Relaxed point defects in Zn4TeSe3 (R3m)

Each is one defect in a periodic cell, named by the atoms that it adds and removes. Nearby atoms may have rearranged, and its site needn't be the most stable one. Unless it was free, the lattice is the bulk crystal's, which may come from another functional.

One interstitial Zn atom (Se24Te8Zn33), relaxed in r2SCAN+rVV10 with the lattice free:
65
Lattice="8.1534 7.0675 -0.0022 8.1534 -7.0675 0.0022 0 16.4951 -13.3794" pbc="T T T"
Zn 10.221 12.979 -13.37
Zn 12.237 16.427 -13.361
Zn 4.022 16.5 -13.375
Zn 8.204 16.5 -13.375
Zn 10.158 20.047 -13.372
Zn 8.142 23.494 -13.363
Zn 6.113 12.944 -13.249
Se 14.266 12.947 -10.965
Se 8.141 9.399 -10.929
Se 2.036 12.956 -10.94
Se 6.113 12.954 -10.854
Se 10.19 12.956 -10.94
Se 4.064 16.495 -10.95
Se 8.161 16.495 -10.95
Se 12.238 16.467 -10.931
Zn 8.149 7.046 -10.164
Zn 10.179 10.594 -10.181
Zn 12.23 14.114 -10.166
Zn 4.053 14.156 -10.157
Zn 8.172 14.156 -10.157
Zn 6.113 17.667 -10.186
Zn 10.2 17.661 -10.183
Zn 6.113 10.573 -10.13
Se 4.062 7.043 -7.723
Se 8.163 7.043 -7.723
Se 12.221 7.094 -7.713
Se 2.034 10.59 -7.737
Se 6.113 10.591 -7.682
Se 10.191 10.59 -7.737
Se 14.266 10.593 -7.73
Se 8.158 14.161 -7.715
Zn 6.113 8.198 -6.98
Zn 4.049 11.8 -6.986
Zn 8.176 11.8 -6.986
Zn 8.152 4.693 -6.946
Zn 2.051 8.249 -6.927
Zn 10.174 8.249 -6.927
Zn 14.266 8.25 -6.929
Zn 12.227 11.76 -6.948
Se 12.12 4.806 -4.553
Se 6.113 8.094 -4.554
Se 8.259 11.874 -4.555
Se 6.113 1.164 -4.468
Se 10.258 1.222 -4.468
Se 4.079 4.651 -4.493
Se 8.147 4.651 -4.493
Se 10.121 8.29 -4.47
Zn 14.266 5.857 -3.755
Zn 4.049 2.316 -3.694
Zn 8.176 2.316 -3.694
Zn 12.32 2.416 -3.732
Zn 6.113 5.789 -3.738
Zn 2.12 5.937 -3.741
Zn 10.106 5.937 -3.741
Zn 8.059 9.484 -3.735
Zn 14.266 3.557 -2.575
Te 10.199 -1.19 -1.08
Te 4.072 2.342 -1.056
Te 8.154 2.342 -1.056
Te 6.113 5.87 -1.08
Te 10.18 5.877 -1.082
Te 8.19 -4.755 -0.961
Te 6.113 -1.138 -0.978
Te 12.189 2.312 -0.963
Zn 6.113 3.523 -0.029
